Relaxed point defects in Ta11V4 (P42/mnm)

Each is one defect in a periodic cell, named by the atoms that it adds and removes. Nearby atoms may have rearranged, and its site needn't be the most stable one. Unless it was free, the lattice is the bulk crystal's, which may come from another functional.

One Ta vacancy (Ta43V16, net moment 4.4 μB), relaxed in r2SCAN:
59
Lattice="0 0 10.4384 0 -9.9013 -5.2192 9.9013 0 5.2192" pbc="T T T"
Ta 1.848 -8.053 -1.317
V 7.541 -9.297 0
Ta 4.644 -8.637 0
Ta 3.905 -5.996 0
Ta 1.264 -5.257 0
V 0.604 -2.36 0
Ta 1.848 -8.053 1.317
Ta 6.813 -6.813 1.293
Ta 3.088 -3.088 1.293
Ta 6.232 -9.583 2.598
V 4.304 -7.483 2.606
Ta 9.583 -6.232 2.598
V 2.418 -5.598 2.606
Ta 4.951 -4.951 2.602
V 7.483 -4.304 2.606
Ta 0.318 -3.669 2.598
V 5.598 -2.418 2.606
Ta 3.669 -0.318 2.598
Ta 8.867 -8.867 2.683
Ta 1.034 -1.034 2.683
Ta 1.91 -7.991 3.922
Ta 6.801 -6.801 3.912
Ta 3.1 -3.1 3.912
Ta 7.991 -1.91 3.922
V 7.366 -9.246 5.219
Ta 4.621 -8.641 5.219
V 9.246 -7.366 5.219
Ta 3.915 -5.986 5.219
Ta 1.26 -5.28 5.219
Ta 8.641 -4.621 5.219
Ta 5.986 -3.915 5.219
V 0.656 -2.536 5.219
Ta 5.28 -1.26 5.219
V 2.536 -0.656 5.219
Ta 0 0 5.219
Ta 1.91 -7.991 6.516
Ta 6.801 -6.801 6.527
Ta 3.1 -3.1 6.527
Ta 7.991 -1.91 6.516
Ta 6.232 -9.583 7.84
Ta 8.867 -8.867 7.755
V 4.304 -7.483 7.832
Ta 9.583 -6.232 7.84
V 2.418 -5.598 7.832
Ta 4.951 -4.951 7.837
V 7.483 -4.304 7.832
Ta 0.318 -3.669 7.84
V 5.598 -2.418 7.832
Ta 1.034 -1.034 7.755
Ta 3.669 -0.318 7.84
Ta 6.813 -6.813 9.145
Ta 3.088 -3.088 9.145
Ta 8.053 -1.848 9.121
V 9.297 -7.541 10.438
Ta 8.637 -4.644 10.438
Ta 5.996 -3.905 10.438
Ta 5.257 -1.264 10.438
V 2.36 -0.604 10.438
Ta 8.053 -1.848 11.756

One V vacancy (Ta44V15, net moment 0.7 μB), relaxed in r2SCAN:
59
Lattice="0 0 10.4384 0 -9.9013 -5.2192 9.9013 0 5.2192" pbc="T T T"
Ta 1.801 -8.092 -1.301
V 7.358 -9.227 0
Ta 4.63 -8.615 0
Ta 3.888 -5.992 0
Ta 1.253 -5.287 0
V 0.656 -2.542 0
Ta 1.801 -8.092 1.301
Ta 6.801 -6.784 1.307
Ta 3.117 -3.102 1.31
Ta 1.073 -1.012 2.485
Ta 6.221 -9.564 2.626
Ta 8.882 -8.865 2.646
V 4.276 -7.483 2.613
Ta 9.58 -6.189 2.631
V 2.394 -5.597 2.624
Ta 4.949 -4.967 2.608
V 7.494 -4.287 2.604
Ta 0.329 -3.617 2.644
V 5.598 -2.425 2.608
Ta 3.686 -0.317 2.6
Ta 1.833 -8.035 3.907
Ta 6.817 -6.796 3.922
Ta 3.166 -3.128 3.929
Ta 8.049 -1.82 3.903
V 7.443 -9.244 5.219
Ta 4.637 -8.614 5.219
V 9.255 -7.44 5.219
Ta 3.887 -5.988 5.219
Ta 1.248 -5.26 5.219
Ta 8.638 -4.617 5.219
Ta 5.987 -3.902 5.219
Ta 5.294 -1.249 5.219
V 2.585 -0.687 5.219
Ta 0.073 -0.291 5.219
Ta 1.833 -8.035 6.531
Ta 6.817 -6.796 6.517
Ta 3.166 -3.128 6.51
Ta 8.049 -1.82 6.535
Ta 6.221 -9.564 7.812
Ta 8.882 -8.865 7.792
V 4.276 -7.483 7.826
Ta 9.58 -6.189 7.807
V 2.394 -5.597 7.815
Ta 4.949 -4.967 7.83
V 7.494 -4.287 7.834
Ta 0.329 -3.617 7.795
V 5.598 -2.425 7.83
Ta 3.686 -0.317 7.838
Ta 1.073 -1.012 7.953
Ta 6.801 -6.784 9.132
Ta 3.117 -3.102 9.128
Ta 7.942 -1.855 9.138
Ta 9.887 -9.878 10.438
V 9.239 -7.332 10.438
Ta 8.629 -4.637 10.438
Ta 5.979 -3.923 10.438
Ta 5.262 -1.255 10.438
V 2.524 -0.652 10.438
Ta 7.942 -1.855 11.738
